Relaxed structures from a DFT study of Hf(NMe2)4 adsorbed on bare Ru(0001)

They can include metastable forms and reference structures, such as a clean host or a free molecule. Learned potentials proposed many of the starting structures, and made any amorphous part.

A slab (C8H24HfN4Ru64), relaxed in r2SCAN+rVV10 with the first 32 atoms held:
101
Lattice="10.788 0 0 -5.394 9.3427 0 0 0 30" pbc="T T F"
Ru 0 1.557 5
Ru 2.697 1.557 5
Ru 5.394 1.557 5
Ru 8.091 1.557 5
Ru -1.349 3.893 5
Ru 1.349 3.893 5
Ru 4.045 3.893 5
Ru 6.743 3.893 5
Ru -2.697 6.229 5
Ru 0 6.229 5
Ru 2.697 6.229 5
Ru 5.394 6.229 5
Ru -4.045 8.564 5
Ru -1.349 8.564 5
Ru 1.349 8.564 5
Ru 4.045 8.564 5
Ru 1.349 0.779 7.126
Ru 4.045 0.779 7.126
Ru 6.743 0.779 7.126
Ru 9.44 0.779 7.126
Ru 0 3.114 7.126
Ru 2.697 3.114 7.126
Ru 5.394 3.114 7.126
Ru 8.091 3.114 7.126
Ru -1.349 5.45 7.126
Ru 1.349 5.45 7.126
Ru 4.045 5.45 7.126
Ru 6.743 5.45 7.126
Ru -2.697 7.786 7.126
Ru 0 7.786 7.126
Ru 2.697 7.786 7.126
Ru 5.394 7.786 7.126
Ru 8.1 1.55 9.246
Ru 0.024 1.554 9.247
Ru 5.386 1.556 9.249
Ru -1.339 3.888 9.242
Ru 1.363 3.874 9.246
Ru 4.05 3.872 9.247
Ru 6.751 3.889 9.24
Ru -2.688 6.221 9.24
Ru 0.011 6.225 9.25
Ru 2.705 6.222 9.236
Ru 5.399 6.225 9.248
Ru -4.025 8.57 9.247
Ru -1.352 8.572 9.249
Ru 1.359 8.558 9.235
Ru 4.053 8.56 9.235
Ru 2.705 1.554 9.294
Ru 6.772 0.777 11.273
Ru 9.418 0.777 11.273
Ru -0.022 3.12 11.276
Ru 5.43 3.126 11.278
Ru 8.095 3.127 11.279
Ru -1.364 5.437 11.277
Ru 6.766 5.437 11.277
Ru 1.34 5.462 11.279
Ru 4.063 5.465 11.28
Ru -2.694 7.745 11.275
Ru 0.015 7.771 11.277
Ru 2.702 7.791 11.279
Ru 5.387 7.766 11.28
Ru 1.26 0.725 11.442
Ru 4.141 0.73 11.437
Ru 2.703 3.216 11.46
H 1.491 5.476 13.501
H 3.906 5.479 13.486
H 0.085 7.934 13.52
H 5.312 7.935 13.516
N 0.88 0.488 13.62
N 4.523 0.491 13.617
N 2.701 3.726 13.639
H 6.634 0.741 13.722
H 9.559 0.741 13.728
Hf 2.702 1.589 13.796
H 0.596 3.974 13.822
H 4.805 3.982 13.824
H -3.723 7.863 13.802
H -1.668 7.869 13.803
H -0.305 2.232 13.887
H 5.711 2.234 13.882
C 1.527 4.496 14.04
C 3.872 4.503 14.033
C -4.622 8.436 14.035
C -0.768 8.44 14.036
C 5.706 1.176 14.145
C -0.3 1.175 14.151
H 1.56 4.747 15.109
H 3.836 4.77 15.099
H -0.552 8.366 15.111
H 5.949 8.36 15.11
H -0.342 1.071 15.245
H 5.751 1.071 15.239
H -2.71 8.883 15.846
N 2.706 1.657 15.882
H 2.728 3.69 16.412
C 2.692 0.372 16.555
C 2.706 2.705 16.873
H 3.577 0.238 17.2
H 1.806 0.257 17.2
H 3.578 2.632 17.543
H 1.811 2.658 17.514

A slab (C8H24HfN4Ru64), relaxed in r2SCAN+rVV10 with the first 32 atoms held:
101
Lattice="10.788 0 0 -5.394 9.3427 0 0 0 30" pbc="T T F"
Ru 0 1.557 5
Ru 2.697 1.557 5
Ru 5.394 1.557 5
Ru 8.091 1.557 5
Ru -1.349 3.893 5
Ru 1.349 3.893 5
Ru 4.045 3.893 5
Ru 6.743 3.893 5
Ru -2.697 6.229 5
Ru 0 6.229 5
Ru 2.697 6.229 5
Ru 5.394 6.229 5
Ru -4.045 8.564 5
Ru -1.349 8.564 5
Ru 1.349 8.564 5
Ru 4.045 8.564 5
Ru 1.349 0.779 7.126
Ru 4.045 0.779 7.126
Ru 6.743 0.779 7.126
Ru 9.44 0.779 7.126
Ru 0 3.114 7.126
Ru 2.697 3.114 7.126
Ru 5.394 3.114 7.126
Ru 8.091 3.114 7.126
Ru -1.349 5.45 7.126
Ru 1.349 5.45 7.126
Ru 4.045 5.45 7.126
Ru 6.743 5.45 7.126
Ru -2.697 7.786 7.126
Ru 0 7.786 7.126
Ru 2.697 7.786 7.126
Ru 5.394 7.786 7.126
Ru 0.014 1.55 9.231
Ru 5.395 1.55 9.236
Ru 1.364 3.883 9.238
Ru 4.048 3.881 9.235
Ru -2.69 6.231 9.236
Ru 0.009 6.23 9.235
Ru 2.704 6.225 9.236
Ru 5.405 6.232 9.235
Ru 1.352 8.556 9.235
Ru 4.062 8.556 9.238
Ru 2.706 1.536 9.272
Ru 8.1 1.552 9.257
Ru -1.339 3.887 9.256
Ru 6.753 3.887 9.253
Ru -4.023 8.568 9.271
Ru -1.355 8.568 9.266
Ru 6.767 0.776 11.276
Ru 9.422 0.77 11.279
Ru 0 3.135 11.278
Ru 5.413 3.143 11.276
Ru 8.089 3.115 11.281
Ru 2.706 3.153 11.278
Ru -1.333 5.429 11.276
Ru 6.727 5.42 11.277
Ru 1.369 5.462 11.278
Ru 4.037 5.455 11.279
Ru 0.039 7.764 11.271
Ru 2.697 7.762 11.278
Ru 5.366 7.758 11.277
Ru 4.118 0.824 11.441
Ru -2.699 7.7 11.441
Ru 1.292 0.812 11.454
H 6.643 0.934 13.537
H 9.495 0.916 13.493
H -0.086 2.994 13.506
H -1.524 5.457 13.531
N 4.521 1.046 13.631
N 0.827 1.074 13.644
N -2.682 7.238 13.627
H 5.375 2.99 13.741
H 6.841 5.532 13.725
Hf 2.67 0.014 13.826
H 1.664 3.02 13.819
H -0.582 6.939 13.798
H 0.435 8.72 13.805
H 4.945 8.723 13.804
H 3.618 2.956 13.871
H 6.002 7.074 13.884
C 5.782 0.44 14.047
C 10.356 0.446 14.03
C 0.747 2.476 14.042
C -1.526 6.449 14.041
C 4.522 2.416 14.153
C 6.922 6.552 14.15
H 5.949 0.579 15.125
H 10.147 0.591 15.1
H 0.518 2.576 15.113
H -1.561 6.234 15.119
H 4.616 2.407 15.248
H 6.985 6.46 15.244
N 2.601 0.045 15.908
H -0.952 8.343 15.868
H 0.829 1.042 16.438
C -1.677 8.748 16.579
C 1.686 0.556 16.899
H 4.262 0.109 17.229
H -2.007 7.912 17.216
H 2.172 1.294 17.559
H -4.092 9.097 17.552

A slab (C8H24HfN4Ru64), relaxed in r2SCAN+rVV10 with the first 32 atoms held:
101
Lattice="10.788 0 0 -5.394 9.3427 0 0 0 30" pbc="T T F"
Ru 0 1.557 5
Ru 2.697 1.557 5
Ru 5.394 1.557 5
Ru 8.091 1.557 5
Ru -1.349 3.893 5
Ru 1.349 3.893 5
Ru 4.045 3.893 5
Ru 6.743 3.893 5
Ru -2.697 6.229 5
Ru 0 6.229 5
Ru 2.697 6.229 5
Ru 5.394 6.229 5
Ru -4.045 8.564 5
Ru -1.349 8.564 5
Ru 1.349 8.564 5
Ru 4.045 8.564 5
Ru 1.349 0.779 7.126
Ru 4.045 0.779 7.126
Ru 6.743 0.779 7.126
Ru 9.44 0.779 7.126
Ru 0 3.114 7.126
Ru 2.697 3.114 7.126
Ru 5.394 3.114 7.126
Ru 8.091 3.114 7.126
Ru -1.349 5.45 7.126
Ru 1.349 5.45 7.126
Ru 4.045 5.45 7.126
Ru 6.743 5.45 7.126
Ru -2.697 7.786 7.126
Ru 0 7.786 7.126
Ru 2.697 7.786 7.126
Ru 5.394 7.786 7.126
Ru 2.702 1.545 9.204
Ru 5.399 1.549 9.249
Ru 8.106 1.556 9.239
Ru 4.05 3.901 9.231
Ru 6.754 3.886 9.248
Ru 0.005 6.225 9.226
Ru -1.34 8.561 9.239
Ru 1.357 8.562 9.237
Ru 0.004 1.566 9.25
Ru -1.325 3.881 9.257
Ru 1.351 3.897 9.253
Ru -2.692 6.219 9.26
Ru 2.711 6.21 9.26
Ru 5.392 6.223 9.251
Ru -4.039 8.545 9.254
Ru 4.053 8.559 9.254
Ru 1.374 0.765 11.289
Ru 4.048 0.777 11.286
Ru 6.753 0.774 11.286
Ru 9.413 0.77 11.284
Ru 2.73 3.076 11.265
Ru 5.402 3.083 11.296
Ru 8.099 3.103 11.286
Ru -1.369 5.457 11.287
Ru 6.77 5.461 11.278
Ru -2.685 7.779 11.286
Ru -0.03 7.829 11.26
Ru 2.719 7.813 11.284
Ru 5.406 7.777 11.288
Ru 0.003 3.067 11.435
Ru 4.088 5.422 11.429
Ru 1.303 5.547 11.363
H 1.625 1.152 13.386
H 4.949 3.086 13.415
H -0.877 5.178 13.492
N 1.125 5.865 13.545
H 2.671 7.309 13.477
H -0.097 0.639 13.581
N 0.196 2.752 13.598
Hf 2.198 3.965 13.635
H 6.238 4.34 13.59
N 4.251 5.119 13.595
C 0.656 1.387 13.884
C 5.217 4.054 13.896
H -0.695 6.877 13.943
H 1.082 7.95 13.922
C 1.755 7.092 14.04
H -1.644 3.724 14.119
C -0.251 5.881 14.053
H 4.314 7.207 14.084
H 9.109 1.977 14.2
H 5.848 6.375 14.19
C -1.047 2.857 14.382
C 4.769 6.263 14.366
H 3.666 1.161 14.582
H 0.856 1.249 14.955
H 5.243 3.83 14.972
H -0.303 5.595 15.116
H 2.034 7.015 15.102
N 2.829 2.942 15.302
H 4.618 6.101 15.444
C 3.509 1.692 15.527
H -0.818 2.893 15.458
H 4.499 1.841 15.989
H 2.942 1.026 16.198
H 2.148 4.661 16.309
C 2.644 3.699 16.518
H 3.6 3.937 17.015
H 2.014 3.173 17.253

The free adsorbate (C8H24HfN4), relaxed in r2SCAN+rVV10:
37
C8H24HfN4
Hf -0.003 0.025 -0.027
C 1.189 2.706 -0.387
N 0 1.94 -0.703
C -0.954 2.699 -1.477
H 1.705 3.055 -1.294
H 0.961 3.592 0.225
H 1.907 2.096 0.176
H -1.292 3.597 -0.94
H -1.831 2.09 -1.702
H -0.525 3.037 -2.433
C 2.383 -0.564 -1.87
N 1.688 -0.922 -0.651
C 2.386 -1.959 0.078
H 2.465 -1.419 -2.558
H 1.854 0.235 -2.397
H 3.407 -0.212 -1.669
H 1.855 -2.208 1
H 3.405 -1.65 0.355
H 2.477 -2.881 -0.517
C 0.13 1.031 2.951
N -0.126 -0.036 2.01
C -0.562 -1.246 2.676
H 0.442 1.94 2.432
H 0.922 0.763 3.667
H -0.767 1.278 3.541
H -0.787 -2.031 1.947
H 0.206 -1.637 3.361
H -1.474 -1.079 3.27
C -1.684 -2.081 -1.716
N -1.595 -0.978 -0.789
C -2.893 -0.59 -0.272
H -0.691 -2.355 -2.075
H -2.134 -2.971 -1.248
H -2.306 -1.829 -2.588
H -2.796 0.233 0.447
H -3.568 -0.25 -1.071
H -3.393 -1.421 0.25

A slab (C8H24HfN4Ru64), relaxed in rev-vdW-DF2 with the first 32 atoms held:
101
Lattice="10.8452 0 0 -5.4226 9.3922 0 0 0 30.159" pbc="T T F"
Ru 0 1.565 5.027
Ru 2.711 1.565 5.027
Ru 5.423 1.565 5.027
Ru 8.134 1.565 5.027
Ru -1.356 3.914 5.027
Ru 1.356 3.914 5.027
Ru 4.066 3.914 5.027
Ru 6.779 3.914 5.027
Ru -2.711 6.262 5.027
Ru 0 6.262 5.027
Ru 2.711 6.262 5.027
Ru 5.423 6.262 5.027
Ru -4.066 8.609 5.027
Ru -1.356 8.609 5.027
Ru 1.356 8.609 5.027
Ru 4.066 8.609 5.027
Ru 1.356 0.783 7.164
Ru 4.066 0.783 7.164
Ru 6.779 0.783 7.164
Ru 9.49 0.783 7.164
Ru 0 3.131 7.164
Ru 2.711 3.131 7.164
Ru 5.423 3.131 7.164
Ru 8.134 3.131 7.164
Ru -1.356 5.479 7.164
Ru 1.356 5.479 7.164
Ru 4.066 5.479 7.164
Ru 6.779 5.479 7.164
Ru -2.711 7.827 7.164
Ru 0 7.827 7.164
Ru 2.711 7.827 7.164
Ru 5.423 7.827 7.164
Ru 0.024 1.563 9.296
Ru 2.718 1.563 9.345
Ru 5.412 1.565 9.298
Ru 8.141 1.559 9.292
Ru -1.346 3.909 9.289
Ru 1.369 3.894 9.296
Ru 4.07 3.893 9.296
Ru 6.784 3.91 9.287
Ru -2.704 6.256 9.287
Ru 0.009 6.259 9.295
Ru 2.718 6.256 9.282
Ru 5.427 6.258 9.294
Ru -4.048 8.617 9.297
Ru -1.361 8.619 9.299
Ru 1.365 8.604 9.281
Ru 4.074 8.606 9.281
Ru 6.809 0.779 11.331
Ru 9.465 0.779 11.332
Ru -0.022 3.138 11.339
Ru 5.457 3.142 11.341
Ru 8.137 3.142 11.339
Ru -1.37 5.468 11.338
Ru 1.347 5.494 11.337
Ru 4.084 5.497 11.338
Ru 6.799 5.468 11.339
Ru -2.709 7.789 11.338
Ru 0.018 7.81 11.335
Ru 2.715 7.832 11.341
Ru 5.412 7.806 11.337
Ru 1.266 0.73 11.512
Ru 4.162 0.734 11.507
Ru 2.717 3.233 11.527
H 1.497 5.495 13.578
H 3.934 5.496 13.575
H 0.078 7.981 13.604
H 5.35 7.982 13.611
N 0.882 0.5 13.7
N 4.548 0.5 13.696
N 2.716 3.741 13.724
H 6.669 0.747 13.804
H 9.608 0.746 13.812
Hf 2.716 1.597 13.883
H 0.6 3.984 13.913
H 4.831 3.985 13.914
H -3.731 7.923 13.895
H -1.685 7.923 13.888
H -0.313 2.253 13.956
H 5.743 2.253 13.957
C 1.537 4.513 14.127
C 3.894 4.514 14.126
C -4.639 8.496 14.13
C -0.777 8.495 14.124
C -0.303 1.19 14.231
C 5.735 1.188 14.227
H 1.573 4.772 15.204
H 3.858 4.776 15.202
H -4.853 8.43 15.215
H -0.562 8.426 15.209
H -0.341 1.094 15.335
H 5.776 1.087 15.33
N 2.717 1.633 15.983
H -2.704 8.897 15.981
H 2.72 3.686 16.494
C 2.718 0.355 16.678
C 2.71 2.696 16.965
H 1.826 0.242 17.331
H 3.608 0.245 17.334
H 1.812 2.646 17.618
H 3.593 2.638 17.637

A slab (C8H24HfN4Ru64), relaxed in vdW-DF2 with the first 32 atoms held:
101
Lattice="11.1785 0 0 -5.5893 9.6809 0 0 0 31.086" pbc="T T F"
Ru 0 1.613 5.181
Ru 2.795 1.613 5.181
Ru 5.589 1.613 5.181
Ru 8.384 1.613 5.181
Ru -1.398 4.034 5.181
Ru 1.398 4.034 5.181
Ru 4.191 4.034 5.181
Ru 6.987 4.034 5.181
Ru -2.795 6.455 5.181
Ru 0 6.455 5.181
Ru 2.795 6.455 5.181
Ru 5.589 6.455 5.181
Ru -4.191 8.874 5.181
Ru -1.398 8.874 5.181
Ru 1.398 8.874 5.181
Ru 4.191 8.874 5.181
Ru 1.398 0.807 7.384
Ru 4.191 0.807 7.384
Ru 6.987 0.807 7.384
Ru 9.782 0.807 7.384
Ru 0 3.227 7.384
Ru 2.795 3.227 7.384
Ru 5.589 3.227 7.384
Ru 8.384 3.227 7.384
Ru -1.398 5.647 7.384
Ru 1.398 5.647 7.384
Ru 4.191 5.647 7.384
Ru 6.987 5.647 7.384
Ru -2.795 8.068 7.384
Ru 0 8.068 7.384
Ru 2.795 8.068 7.384
Ru 5.589 8.068 7.384
Ru 0.029 1.609 9.585
Ru 5.572 1.611 9.587
Ru 8.391 1.608 9.574
Ru -1.389 4.03 9.573
Ru 1.415 4.011 9.585
Ru 4.189 4.01 9.586
Ru 6.993 4.03 9.572
Ru -2.788 6.449 9.571
Ru 2.8 6.446 9.558
Ru 0.008 6.45 9.574
Ru 5.594 6.45 9.573
Ru -4.173 8.889 9.586
Ru -1.404 8.89 9.587
Ru 1.404 8.871 9.557
Ru 4.2 8.873 9.558
Ru 2.801 1.611 9.654
Ru 7.021 0.798 11.668
Ru 9.753 0.8 11.669
Ru -0.023 3.239 11.682
Ru 5.623 3.241 11.684
Ru 8.388 3.235 11.684
Ru -1.406 5.639 11.684
Ru 7.001 5.64 11.684
Ru 1.39 5.67 11.67
Ru 4.208 5.672 11.67
Ru -2.793 8.03 11.682
Ru 0.025 8.046 11.666
Ru 5.573 8.041 11.669
Ru 2.797 8.069 11.681
Ru 1.298 0.75 11.906
Ru 4.296 0.753 11.901
Ru 2.8 3.336 11.918
N 0.933 0.539 14.226
N 4.662 0.534 14.222
H 1.571 5.558 14.233
H 4.037 5.556 14.225
H 0.007 8.288 14.22
H 5.581 8.297 14.228
N 2.802 3.805 14.285
H 6.786 0.77 14.408
H 9.989 0.782 14.413
Hf 2.8 1.639 14.411
H -3.847 8.247 14.448
H -1.744 8.245 14.438
H -0.283 2.289 14.465
H 5.884 2.279 14.469
H 4.923 4.049 14.464
H 0.683 4.053 14.472
C 1.603 4.573 14.726
C 4.004 4.571 14.719
C -4.744 8.811 14.7
C -0.845 8.804 14.692
C -0.262 1.247 14.777
C 5.86 1.236 14.775
H 1.626 4.748 15.809
H 3.986 4.75 15.802
H -4.901 8.779 15.786
H -0.689 8.768 15.778
H -0.254 1.2 15.875
H 5.853 1.183 15.873
N 2.804 1.615 16.547
H -2.793 9.159 16.598
H 2.813 3.675 17.074
C 2.801 0.332 17.275
C 2.81 2.696 17.542
H 1.916 0.242 17.926
H 3.688 0.235 17.922
H 1.927 2.642 18.199
H 3.696 2.635 18.195
